Relaxed surfaces of La3GaO6 (Cmc21)

Miller indices refer to the conventional cell with roughly a = 9.4 Å, b = 11.8 Å, c = 5.7 Å. A slab's termination, or an adsorbate's site, needn't be the most stable one. Unless it was free, the lattice is the bulk crystal's, which may come from another functional.

A (100) slab (6 Ga, 18 La and 36 O atoms), relaxed in r2SCAN+rVV10:
60
Lattice="5.6715 0 0 0 11.7834 0 0 0 30.7469" pbc="T T F"
La 2.972 4.192 8.437
La 0.136 7.592 8.437
O 1.581 5.898 9.057
O 4.417 5.885 9.057
O 1.334 3.018 9.24
O 4.17 8.765 9.24
O 3.875 3.093 10.289
O 1.04 8.69 10.289
Ga 2.274 2.24 10.703
Ga 5.109 9.543 10.703
La 0.07 4.618 10.762
La 2.906 7.165 10.762
O 1.888 0.567 11.144
O 4.724 11.216 11.144
O 1.406 3.156 12.106
O 4.241 8.627 12.106
O 4.171 5.723 12.167
O 1.335 6.06 12.167
La 5.449 1.189 12.456
La 2.614 10.594 12.456
La 2.626 4.635 13.584
La 5.462 7.149 13.584
O 1.195 0.138 13.915
O 4.284 2.847 13.929
O 1.448 8.936 13.929
O 4.031 11.645 13.915
La 2.763 1.237 15.373
O 1.368 3.393 15.373
Ga 5.211 3.611 15.373
O 4.528 5.362 15.373
O 1.692 6.421 15.373
Ga 2.376 8.172 15.373
O 4.204 8.39 15.373
La 5.599 10.547 15.373
O 1.195 0.138 16.832
O 4.284 2.847 16.818
O 1.448 8.936 16.818
O 4.031 11.645 16.832
La 2.626 4.635 17.163
La 5.462 7.149 17.163
La 5.449 1.189 18.291
La 2.614 10.594 18.291
O 1.406 3.156 18.641
O 4.171 5.723 18.58
O 1.335 6.06 18.58
O 4.241 8.627 18.641
O 1.888 0.567 19.603
O 4.724 11.216 19.603
Ga 2.274 2.24 20.044
La 0.07 4.618 19.985
La 2.906 7.165 19.985
Ga 5.109 9.543 20.044
O 3.875 3.093 20.458
O 1.04 8.69 20.458
O 1.334 3.018 21.507
O 4.17 8.765 21.507
O 1.581 5.898 21.689
O 4.417 5.885 21.689
La 2.972 4.192 22.31
La 0.136 7.592 22.31

A (100) slab (10 Ga, 30 La and 60 O atoms), relaxed in r2SCAN+rVV10 with the first 32 atoms held:
100
Lattice="5.6715 0 0 0 11.7834 0 0 0 40.1119" pbc="T T F"
O 4.326 2.835 16.797
O 1.49 8.948 16.797
O 1.289 0.134 16.861
O 4.125 11.649 16.861
La 2.618 4.632 17.185
La 5.454 7.152 17.185
La 5.454 1.26 18.244
La 2.618 10.523 18.244
O 1.49 3.056 18.632
O 4.125 5.757 18.568
O 1.289 6.026 18.568
O 4.326 8.727 18.632
O 1.707 0.523 20.056
Ga 2.408 2.253 20.056
O 4.229 2.53 20.056
La 5.665 4.646 20.056
La 2.83 7.137 20.056
O 1.394 9.254 20.056
Ga 5.244 9.53 20.056
O 4.543 11.261 20.056
O 1.49 3.056 21.48
O 4.125 5.757 21.544
O 1.289 6.026 21.544
O 4.326 8.727 21.48
La 5.454 1.26 21.867
La 2.618 10.523 21.867
La 2.618 4.632 22.927
La 5.454 7.152 22.927
O 1.289 0.134 23.251
O 4.326 2.835 23.314
O 1.49 8.948 23.314
O 4.125 11.649 23.251
La 2.999 4.191 8.435
La 0.163 7.593 8.435
O 1.608 5.898 9.055
O 4.443 5.886 9.055
O 1.365 3.015 9.242
O 4.201 8.768 9.242
O 3.907 3.094 10.284
O 1.071 8.69 10.284
Ga 2.307 2.243 10.706
Ga 5.143 9.54 10.706
La 0.097 4.619 10.76
La 2.933 7.164 10.76
O 1.933 0.569 11.155
O 4.769 11.215 11.155
O 1.432 3.157 12.105
O 4.267 8.626 12.105
O 4.196 5.722 12.165
O 1.36 6.061 12.165
La 5.491 1.19 12.461
La 2.655 10.594 12.461
La 2.649 4.64 13.587
La 5.484 7.144 13.587
O 1.238 0.144 13.93
O 4.309 2.845 13.916
O 1.473 8.938 13.916
O 4.074 11.64 13.93
La 2.815 1.241 15.375
O 1.392 3.38 15.362
Ga 5.237 3.621 15.354
O 4.545 5.362 15.362
O 1.71 6.421 15.362
Ga 2.401 8.163 15.354
O 4.227 8.403 15.362
La 5.65 10.542 15.375
La 2.815 1.241 24.737
O 1.392 3.38 24.75
O 4.545 5.362 24.75
O 1.71 6.421 24.75
O 4.227 8.403 24.75
La 5.65 10.542 24.737
Ga 5.237 3.621 24.758
Ga 2.401 8.163 24.758
O 1.238 0.144 26.182
O 4.309 2.845 26.195
O 1.473 8.938 26.195
O 4.074 11.64 26.182
La 2.649 4.64 26.525
La 5.484 7.144 26.525
La 5.491 1.19 27.651
La 2.655 10.594 27.651
O 4.196 5.722 27.947
O 1.36 6.061 27.947
O 1.432 3.157 28.007
O 4.267 8.626 28.007
O 1.933 0.569 28.956
O 4.769 11.215 28.956
Ga 2.307 2.243 29.406
La 0.097 4.619 29.352
La 2.933 7.164 29.352
Ga 5.143 9.54 29.406
O 3.907 3.094 29.828
O 1.071 8.69 29.828
O 1.365 3.015 30.87
O 4.201 8.768 30.87
O 1.608 5.898 31.057
O 4.443 5.886 31.057
La 2.999 4.191 31.677
La 0.163 7.593 31.677
